Relaxed structures from a DFT study of interstitial Cu at the threading mixed (a+c) dislocation in GaN (P63mc)

They can include metastable forms and reference structures, such as a clean host or a free molecule. Learned potentials proposed many of the starting structures, and made any amorphous part.

The defect in the dipole's cell (CuGa336N336, charge -2, net moment 1 μB), relaxed in r2SCAN:
673
Lattice="19.2073 -19.3712 2.4399 18.9034 19.3712 -3.2153 0 0 10.3674" pbc="T T T"
N 21.734 9.212 -1.754
N 17.037 11.965 -1.76
N 23.37 11.991 -1.761
N 20.222 11.974 -1.696
N 15.709 14.8 -1.604
N 18.843 14.757 -1.555
N 21.985 14.759 -1.579
Ga 28.048 7.445 -1.522
Ga 13.738 10.105 -1.453
Ga 26.464 10.159 -1.366
N 20.67 17.54 -1.36
Ga 15.319 7.271 -1.336
N 17.503 17.569 -1.329
Ga 26.619 4.711 -1.171
Ga 24.922 7.42 -1.212
Ga 16.933 10.098 -1.201
Ga 23.32 10.154 -1.159
Ga 15.434 12.92 -1.154
Ga 24.963 12.915 -1.158
Ga 18.562 7.341 -1.116
Ga 21.766 7.386 -1.082
Ga 20.142 10.125 -1.104
Ga 23.499 4.654 -0.976
Ga 18.633 12.89 -1.035
Ga 21.813 12.904 -1.038
Ga 20.327 4.612 -0.929
Ga 17.285 15.685 -0.851
Ga 20.434 15.673 -0.858
Ga 25.41 1.935 -0.787
Ga 19.112 1.828 -0.656
Ga 22.264 1.873 -0.694
Ga 35.339 0.966 -0.576
Ga 32.181 1.22 -0.635
Ga 19.116 18.453 -0.633
N 32.574 4.781 -0.372
N 7.082 4.642 -0.261
Ga 12.841 0.545 -0.126
Ga 34.162 3.762 -0.108
N 10.361 4.579 -0.088
Ga 9.884 0.848 0.049
N 8.854 7.385 -0.047
Ga 3.581 0.924 0.093
Ga 6.741 0.919 0.069
N 10.501 10.159 0.134
N 29.557 4.796 0.241
Ga 16.766 -3.796 0.296
Ga 5.448 3.701 0.287
N 12.127 7.313 0.262
Ga 8.659 3.674 0.353
N 13.743 4.397 0.443
N 27.987 7.47 0.418
Ga 7.207 6.474 0.467
N 13.759 10.137 0.514
Ga 11.931 3.584 0.581
N 15.345 7.263 0.635
N 26.418 10.183 0.578
N 12.201 -4.773 0.728
Ga 31.19 4.068 0.708
Ga 10.429 6.423 0.667
N 24.897 7.419 0.733
Ga 15.392 -6.589 0.824
N 31.871 -4.579 0.782
N 26.591 4.692 0.77
N 18.574 7.325 0.846
N 16.945 10.108 0.763
N 23.296 10.166 0.791
N 24.917 12.948 0.79
N 15.413 12.957 0.812
N 10.65 -7.439 0.888
Ga 31.468 -6.496 0.902
N 17.116 4.5 0.928
Ga 29.611 6.595 0.871
N 21.764 7.377 0.872
Ga 12.089 9.212 0.919
N 20.137 10.13 0.852
N 18.615 12.912 0.924
N 21.783 12.928 0.916
N 20.346 4.584 1.029
N 23.504 4.634 0.974
N 33.535 -1.71 1.129
N 28.626 2.001 1.067
Ga 13.679 6.295 1.059
Ga 28.028 9.268 1.058
N 17.262 15.729 1.104
N 20.4 15.711 1.095
N 7.569 -7.389 1.249
Ga 13.84 -4.056 1.184
N 25.435 1.902 1.168
Ga 13.685 12.065 1.204
Ga 12.28 -6.585 1.336
N 9.239 -4.668 1.281
N 30.295 -0.58 1.299
N 32.223 1.302 1.308
N 15.981 1.651 1.338
N 19.132 1.787 1.302
N 22.285 1.846 1.261
Ga 26.509 6.527 1.291
Ga 15.297 9.161 1.255
Ga 24.893 9.245 1.346
N 19.091 18.5 1.32
N 27.243 -0.791 1.397
N 35.363 1.023 1.381
Ga 28.198 3.828 1.355
Ga 16.96 6.393 1.426
Ga 10.7 -9.244 1.499
N 6.192 -4.608 1.526
N 29.042 -3.469 1.514
N 24.151 -0.903 1.505
Ga 23.374 6.482 1.504
Ga 18.531 9.192 1.451
Ga 21.734 9.222 1.478
Ga 16.965 11.969 1.454
Ga 20.191 11.969 1.531
Ga 23.366 11.987 1.474
Ga 33.375 -3.631 1.584
N 11.199 -1.984 1.569
N 21.018 -0.954 1.594
Ga 15.561 3.529 1.568
Ga 25.12 3.748 1.623
Ga 20.194 6.449 1.552
Ga 15.593 14.796 1.647
N 8.071 -1.847 1.707
N 14.739 -1.362 1.691
N 17.86 -1.047 1.691
Ga 18.789 3.656 1.726
Ga 21.98 3.704 1.729
Ga 18.796 14.74 1.675
Ga 21.958 14.745 1.654
Ga 9.178 -6.506 1.791
N 22.932 -3.702 1.845
N 26.053 -3.654 1.771
N 4.923 -1.828 1.802
Ga 35.166 -0.864 1.847
N 12.817 0.576 1.804
N 34.141 3.85 1.827
Ga 10.839 -3.821 1.859
Ga 32.106 -0.652 1.888
Ga 27.092 1.062 1.862
Ga 30.324 1.381 1.931
Ga 17.479 17.538 1.892
Ga 20.642 17.517 1.868
N 19.816 -3.744 1.969
N 3.609 0.948 2.048
N 6.766 0.946 2.023
N 9.896 0.888 2
Ga 20.767 0.918 2.024
Ga 23.921 0.962 1.951
N 23.073 -14.724 2.143
N 21.593 -6.491 2.137
N 24.778 -6.466 2.083
Ga 28.89 -1.626 2.055
Ga 17.637 0.84 2.077
Ga 33.828 1.991 2.143
N 19.903 -14.724 2.213
N 23.253 -9.232 2.231
N 28.025 -6.413 2.198
Ga 30.665 -4.136 2.234
N 16.74 -3.879 2.231
Ga 7.789 -3.705 2.158
Ga 25.788 -1.776 2.197
Ga 14.639 0.586 2.24
N 5.475 3.725 2.245
N 21.625 -11.984 2.27
N 24.823 -11.971 2.253
N 20.081 -9.253 2.341
N 26.473 -9.207 2.293
N 18.454 -6.54 2.346
Ga 4.672 -3.688 2.299
Ga 22.651 -1.833 2.288
N 8.688 3.707 2.316
N 16.781 -14.668 2.4
N 18.471 -11.976 2.435
Ga 19.509 -1.879 2.391
Ga 12.867 -1.389 2.404
Ga 9.71 -0.996 2.401
N 7.233 6.495 2.427
Ga 24.558 -4.584 2.541
Ga 27.699 -4.5 2.493
Ga 16.364 -2.033 2.513
Ga 3.374 -0.918 2.541
Ga 6.538 -0.923 2.483
N 11.957 3.605 2.536
N 31.077 3.785 2.52
Ga 19.619 -18.451 2.581
N 16.932 -9.26 2.611
Ga 21.43 -4.624 2.625
N 10.464 6.44 2.635
Ga 11.558 1.712 2.727
Ga 8.388 1.829 2.748
Ga 5.221 1.858 2.743
Ga 21.48 -15.683 2.752
N 15.338 -11.939 2.755
Ga 23.217 -7.371 2.789
Ga 26.43 -7.316 2.823
N 15.332 -6.562 2.762
N 31.336 -6.521 2.79
Ga 18.355 -4.686 2.826
Ga 2.054 1.849 2.776
N 29.549 6.543 2.808
Ga 18.338 -15.682 2.864
Ga 20.061 -12.922 2.95
Ga 23.222 -12.904 2.86
Ga 21.689 -10.154 2.923
Ga 24.867 -10.118 2.893
Ga 20.072 -7.414 2.919
Ga 32.68 4.685 2.873
N 12.125 9.204 2.895
Ga 28.07 -10.119 3.047
N 13.788 -9.243 3.009
N 13.718 -3.775 3.001
Ga 7.103 4.627 2.962
N 13.737 6.3 3.037
N 27.979 9.243 2.998
Ga 18.546 -10.17 3.111
Ga 10.361 4.547 3.124
Ga 16.936 -12.898 3.185
N 12.208 -11.898 3.195
Ga 16.96 -7.445 3.221
Ga 29.691 -7.309 3.183
N 26.453 6.49 3.234
Ga 8.852 7.402 3.172
N 15.344 9.151 3.226
N 13.797 12.026 3.188
N 12.216 -6.526 3.275
Ga 15.304 -4.725 3.318
N 28.1 3.748 3.291
N 24.867 9.231 3.292
Ga 10.498 10.239 3.348
Ga 15.413 -10.15 3.446
N 10.643 -9.208 3.44
N 16.989 6.374 3.391
N 18.553 9.186 3.411
N 21.731 9.213 3.43
N 17.017 11.978 3.42
N 23.367 11.991 3.423
N 33.389 -3.472 3.51
N 15.529 3.524 3.518
Ga 29.703 4.739 3.487
N 20.187 6.426 3.508
N 23.341 6.455 3.453
Ga 12.081 7.317 3.47
N 20.214 11.977 3.488
Ga 13.834 -12.811 3.597
N 25.055 3.702 3.568
N 15.66 14.831 3.608
N 18.83 14.76 3.632
N 21.98 14.759 3.606
Ga 13.839 -7.45 3.668
N 9.116 -6.462 3.734
N 18.756 3.623 3.684
N 21.932 3.664 3.682
Ga 13.766 4.43 3.673
Ga 28.049 7.443 3.662
Ga 13.714 10.145 3.712
N 10.74 -3.736 3.793
N 35.172 -0.791 3.798
N 32.121 -0.607 3.825
N 27.028 1.021 3.815
Ga 15.311 7.286 3.845
Ga 26.464 10.159 3.818
N 20.67 17.54 3.824
Ga 12.27 -10.115 3.868
N 23.857 0.914 3.905
N 30.272 1.313 3.867
N 17.503 17.575 3.853
Ga 12.352 -4.728 3.975
N 28.846 -1.654 3.996
N 17.589 0.795 4.027
N 20.711 0.868 3.976
Ga 26.62 4.71 4.012
Ga 24.921 7.42 3.971
Ga 16.924 10.108 3.981
Ga 23.319 10.154 4.024
Ga 15.415 12.942 4.022
Ga 24.962 12.914 4.026
Ga 10.717 -7.421 4.133
N 7.722 -3.655 4.103
N 25.734 -1.829 4.149
N 33.839 2.076 4.094
Ga 17.079 4.555 4.141
Ga 18.558 7.345 4.067
Ga 21.765 7.386 4.102
Ga 20.139 10.127 4.079
Ga 18.623 12.893 4.147
Ga 21.81 12.904 4.146
N 4.622 -3.646 4.249
N 22.59 -1.886 4.24
N 14.601 0.554 4.173
Ga 23.499 4.653 4.208
Cu 31.576 -3.915 4.254
N 19.452 -1.937 4.344
N 12.813 -1.32 4.339
Ga 28.579 2.064 4.297
Ga 20.326 4.613 4.254
Ga 17.268 15.695 4.328
Ga 20.427 15.674 4.326
N 27.71 -4.565 4.442
Ga 33.539 -1.733 4.361
N 6.483 -0.876 4.438
N 9.652 -0.944 4.36
Ga 25.414 1.931 4.397
N 19.645 -18.419 4.537
Ga 7.593 -7.391 4.491
Ga 9.269 -4.693 4.526
N 24.524 -4.629 4.493
N 16.358 -2.115 4.462
N 3.331 -0.875 4.494
Ga 30.293 -0.58 4.544
Ga 19.112 1.829 4.528
Ga 22.265 1.872 4.49
N 21.37 -4.672 4.574
Ga 27.258 -0.769 4.646
Ga 35.35 0.979 4.608
Ga 32.185 1.226 4.551
Ga 15.965 1.728 4.56
Ga 19.116 18.454 4.55
N 21.5 -15.66 4.705
N 23.187 -7.395 4.743
Ga 24.151 -0.879 4.739
N 11.496 1.793 4.683
N 2.014 1.892 4.729
N 5.181 1.898 4.698
N 8.351 1.875 4.704
N 18.347 -15.647 4.813
N 23.231 -12.89 4.814
N 26.427 -7.345 4.789
N 18.27 -4.748 4.769
Ga 6.184 -4.624 4.764
Ga 11.148 -2.071 4.804
Ga 21.007 -0.919 4.824
N 32.571 4.781 4.811
N 20.054 -12.907 4.898
N 21.671 -10.156 4.873
N 24.871 -10.121 4.852
N 20.019 -7.439 4.866
Ga 29.273 -3.459 4.893
Ga 8.04 -1.879 4.934
Ga 14.716 -1.279 4.93
Ga 17.848 -0.987 4.914
N 7.086 4.648 4.924
N 28.11 -10.101 5.015
Ga 26.103 -3.623 5.015
Ga 4.894 -1.849 5.031
N 16.909 -12.873 5.126
N 18.508 -10.171 5.055
Ga 22.937 -3.674 5.077
Ga 12.841 0.545 5.058
Ga 34.162 3.766 5.076
N 10.361 4.583 5.096
N 8.865 7.403 5.139
N 16.886 -7.477 5.163
N 29.755 -7.251 5.171
Ga 19.815 -3.707 5.204
Ga 9.884 0.849 5.232
Ga 18.095 -17.511 5.288
Ga 24.78 -6.424 5.309
N 15.18 -4.818 5.255
Ga 3.583 0.925 5.277
Ga 6.743 0.92 5.252
N 10.538 10.21 5.319
Ga 19.953 -14.759 5.447
Ga 23.108 -14.747 5.373
N 15.357 -10.164 5.386
Ga 21.601 -6.462 5.369
Ga 28.026 -6.351 5.425
N 29.559 4.797 5.424
N 12.129 7.321 5.446
N 13.772 -12.839 5.536
Ga 21.658 -11.991 5.503
Ga 24.837 -11.967 5.479
Ga 23.267 -9.213 5.461
Ga 26.47 -9.174 5.518
Ga 16.767 -3.796 5.479
Ga 5.451 3.704 5.471
Ga 8.66 3.676 5.537
Ga 16.853 -14.722 5.64
Ga 20.111 -9.243 5.578
N 13.762 -7.485 5.608
Ga 18.48 -6.512 5.586
N 13.741 4.4 5.626
Ga 7.213 6.483 5.649
N 27.987 7.471 5.602
Ga 18.523 -11.995 5.673
N 13.763 10.141 5.681
N 12.207 -10.14 5.807
Ga 11.931 3.585 5.765
N 15.344 7.266 5.816
N 26.418 10.184 5.762
Ga 16.982 -9.271 5.853
N 12.201 -4.774 5.912
N 31.905 -4.468 5.942
Ga 31.19 4.064 5.895
Ga 10.431 6.428 5.852
N 24.897 7.421 5.917
N 16.947 10.11 5.946
Ga 15.405 -11.977 5.996
Ga 15.392 -6.589 6.007
N 26.59 4.696 5.953
N 18.574 7.326 6.029
N 20.137 10.132 6.035
N 23.295 10.167 5.974
N 24.917 12.948 5.974
N 15.442 12.96 5.986
N 10.65 -7.44 6.072
N 17.116 4.501 6.111
Ga 29.612 6.596 6.054
N 21.763 7.378 6.055
Ga 12.097 9.217 6.106
N 18.62 12.915 6.107
N 21.784 12.93 6.099
Ga 31.425 -6.292 6.18
N 28.622 2.012 6.249
N 20.345 4.584 6.213
N 23.502 4.636 6.157
Ga 13.68 6.296 6.242
Ga 28.028 9.268 6.242
Ga 13.846 -9.275 6.253
N 33.546 -1.676 6.326
N 17.229 15.733 6.282
N 20.388 15.711 6.279
Ga 12.277 -11.94 6.438
N 7.568 -7.39 6.433
Ga 13.84 -4.056 6.367
N 22.285 1.847 6.445
N 25.433 1.908 6.351
Ga 15.303 9.158 6.438
Ga 13.759 12.023 6.377
Ga 12.28 -6.586 6.52
N 9.238 -4.668 6.465
N 30.29 -0.545 6.475
N 32.222 1.324 6.492
N 15.982 1.651 6.521
N 19.132 1.787 6.485
Ga 28.196 3.835 6.537
Ga 26.508 6.53 6.474
Ga 24.893 9.246 6.53
N 19.08 18.497 6.505
N 27.248 -0.776 6.583
N 35.368 1.033 6.568
Ga 16.96 6.393 6.609
Ga 18.533 9.192 6.634
Ga 16.981 11.969 6.642
Ga 10.7 -9.245 6.683
N 6.191 -4.609 6.71
N 24.154 -0.902 6.69
Ga 20.194 6.449 6.735
Ga 23.373 6.484 6.688
Ga 21.734 9.223 6.661
Ga 20.195 11.972 6.715
Ga 23.367 11.989 6.657
Ga 33.316 -3.556 6.807
N 29.099 -3.443 6.776
N 11.199 -1.984 6.753
N 21.019 -0.954 6.778
Ga 15.563 3.528 6.753
Ga 25.119 3.75 6.806
Ga 21.951 14.746 6.837
Ga 15.572 14.785 6.813
N 8.07 -1.847 6.89
N 14.74 -1.362 6.875
N 17.861 -1.048 6.874
Ga 18.79 3.656 6.909
Ga 21.98 3.704 6.912
Ga 18.779 14.744 6.856
Ga 9.177 -6.506 6.975
Ga 10.838 -3.822 7.042
N 22.934 -3.704 7.029
N 26.061 -3.656 6.96
N 4.923 -1.828 6.986
Ga 35.173 -0.849 7.034
N 12.818 0.575 6.988
Ga 27.09 1.066 7.043
N 34.142 3.857 7.012
Ga 32.096 -0.634 7.06
Ga 23.923 0.962 7.133
Ga 30.315 1.386 7.11
Ga 17.467 17.536 7.079
Ga 20.636 17.517 7.051
N 18.065 -17.451 7.242
N 19.817 -3.744 7.153
Ga 28.921 -1.649 7.23
N 3.609 0.947 7.232
N 6.766 0.945 7.206
N 9.896 0.887 7.183
Ga 20.768 0.917 7.207
N 23.075 -14.722 7.327
N 21.595 -6.492 7.321
N 24.785 -6.466 7.268
Ga 7.788 -3.706 7.342
Ga 17.638 0.84 7.261
Ga 33.83 1.999 7.326
N 19.906 -14.721 7.396
N 24.827 -11.967 7.437
N 23.257 -9.232 7.415
N 28.047 -6.421 7.393
N 16.741 -3.879 7.414
Ga 25.804 -1.779 7.372
Ga 14.639 0.586 7.424
N 5.475 3.724 7.428
N 21.627 -11.983 7.454
N 20.082 -9.253 7.525
N 26.48 -9.199 7.479
N 18.456 -6.54 7.529
Ga 4.67 -3.688 7.483
Ga 22.655 -1.834 7.47
N 8.688 3.705 7.5
N 16.782 -14.666 7.583
N 18.471 -11.975 7.618
Ga 27.792 -4.485 7.645
Ga 19.51 -1.879 7.574
Ga 12.868 -1.39 7.588
Ga 9.71 -0.997 7.585
N 7.232 6.493 7.609
Ga 24.571 -4.583 7.723
Ga 16.365 -2.033 7.697
Ga 3.374 -0.918 7.725
Ga 6.537 -0.924 7.667
N 11.958 3.603 7.72
N 31.076 3.792 7.708
Ga 19.623 -18.448 7.764
N 16.933 -9.26 7.795
Ga 21.433 -4.624 7.808
N 10.464 6.436 7.818
Ga 21.482 -15.681 7.935
N 15.337 -11.939 7.938
N 15.332 -6.561 7.946
Ga 11.558 1.71 7.91
Ga 8.388 1.828 7.932
Ga 5.221 1.858 7.927
Ga 18.341 -15.678 8.048
Ga 23.225 -12.902 8.043
Ga 23.222 -7.37 7.972
Ga 26.443 -7.306 8.009
Ga 18.356 -4.686 8.009
Ga 2.054 1.849 7.959
N 29.549 6.546 7.991
Ga 20.063 -12.921 8.133
Ga 21.692 -10.153 8.106
Ga 24.874 -10.114 8.077
Ga 20.074 -7.414 8.103
Ga 7.102 4.624 8.145
Ga 32.68 4.689 8.057
N 12.132 9.197 8.081
Ga 28.09 -10.09 8.224
N 13.788 -9.242 8.193
N 31.422 -6.323 8.156
N 13.718 -3.775 8.184
N 13.74 6.294 8.221
N 27.979 9.244 8.182
Ga 18.547 -10.169 8.294
Ga 10.361 4.544 8.308
N 13.887 11.948 8.333
Ga 16.936 -12.896 8.368
N 12.208 -11.897 8.379
Ga 16.96 -7.445 8.405
Ga 29.727 -7.245 8.363
N 26.453 6.491 8.418
Ga 8.849 7.395 8.353
N 15.36 9.126 8.408
N 12.216 -6.526 8.459
Ga 15.305 -4.724 8.502
N 28.1 3.751 8.474
N 24.867 9.231 8.476
Ga 10.486 10.211 8.531
Ga 15.413 -10.15 8.629
N 10.643 -9.207 8.624
N 16.996 6.365 8.574
N 23.342 6.455 8.637
N 18.56 9.18 8.594
N 33.239 -3.54 8.738
N 15.531 3.522 8.703
Ga 29.701 4.743 8.671
N 20.19 6.424 8.691
Ga 12.082 7.308 8.655
Ga 13.833 -12.812 8.78
N 25.053 3.705 8.752
Ga 13.839 -7.45 8.852
N 9.116 -6.462 8.918
N 18.758 3.621 8.868
N 21.932 3.664 8.866
Ga 13.767 4.425 8.857
N 10.74 -3.737 8.976
N 35.142 -0.816 8.986
N 32.098 -0.618 9.001
N 27.023 1.031 9
Ga 12.27 -10.115 9.052
N 23.855 0.916 9.089
N 30.271 1.32 9.053
Ga 12.352 -4.728 9.159
Ga 31.445 -4.338 9.205
N 28.828 -1.625 9.183
N 17.589 0.795 9.21
N 20.711 0.868 9.16
Ga 10.717 -7.421 9.317
N 7.72 -3.655 9.287
N 25.726 -1.827 9.33
N 33.834 2.071 9.277
Ga 17.082 4.55 9.326
N 4.618 -3.646 9.433
N 22.586 -1.886 9.423
N 14.6 0.554 9.357
N 19.45 -1.937 9.528
N 12.813 -1.32 9.522
N 9.651 -0.944 9.543
Ga 28.577 2.069 9.48
N 27.673 -4.574 9.609
N 16.358 -2.115 9.646
Ga 33.495 -1.751 9.55
N 6.481 -0.877 9.622
N 19.646 -18.418 9.721
Ga 7.593 -7.391 9.675
Ga 9.268 -4.693 9.71
N 24.51 -4.631 9.677
N 3.327 -0.876 9.678
Ga 30.28 -0.568 9.732
Ga 15.965 1.727 9.744
N 21.365 -4.673 9.757
Ga 27.241 -0.758 9.82
N 21.5 -15.66 9.889
N 23.185 -7.397 9.926
Ga 6.181 -4.623 9.947
Ga 29.239 -3.449 9.894
Ga 24.145 -0.877 9.919
N 11.495 1.792 9.867
N 2.01 1.89 9.913
N 5.179 1.896 9.881
N 8.35 1.873 9.888
N 18.348 -15.644 9.997
N 23.231 -12.891 9.998
N 24.87 -10.123 10.035
N 20.018 -7.439 10.05
N 26.422 -7.349 9.974
N 18.268 -4.748 9.952
Ga 11.147 -2.071 9.988
Ga 21.005 -0.919 10.007
N 20.054 -12.906 10.082
N 21.67 -10.157 10.057
Ga 8.039 -1.879 10.118
Ga 14.715 -1.279 10.114
Ga 17.846 -0.987 10.098
N 18.508 -10.171 10.239
N 28.108 -10.109 10.191
Ga 26.088 -3.625 10.178
Ga 4.892 -1.849 10.215
N 16.909 -12.871 10.31
N 16.886 -7.477 10.347
N 29.744 -7.282 10.334
Ga 22.93 -3.673 10.259
N 15.179 -4.818 10.438
Ga 19.812 -3.707 10.388
Ga 18.098 -17.507 10.474
Ga 24.776 -6.425 10.49
Ga 19.954 -14.758 10.631
Ga 23.108 -14.747 10.556
N 15.357 -10.163 10.57
Ga 23.266 -9.214 10.644
Ga 21.6 -6.463 10.552
Ga 28.016 -6.349 10.597
N 13.772 -12.836 10.719
Ga 21.658 -11.991 10.687
Ga 24.837 -11.969 10.663
Ga 26.469 -9.178 10.698
Ga 16.854 -14.719 10.824
Ga 20.111 -9.243 10.761
N 13.762 -7.484 10.791
Ga 18.48 -6.512 10.77
Ga 18.524 -11.994 10.857
N 12.207 -10.139 10.99
Ga 16.982 -9.271 11.037
Ga 15.406 -11.975 11.18
Ga 13.846 -9.275 11.436
Ga 12.277 -11.939 11.622
N 18.056 -17.459 12.427
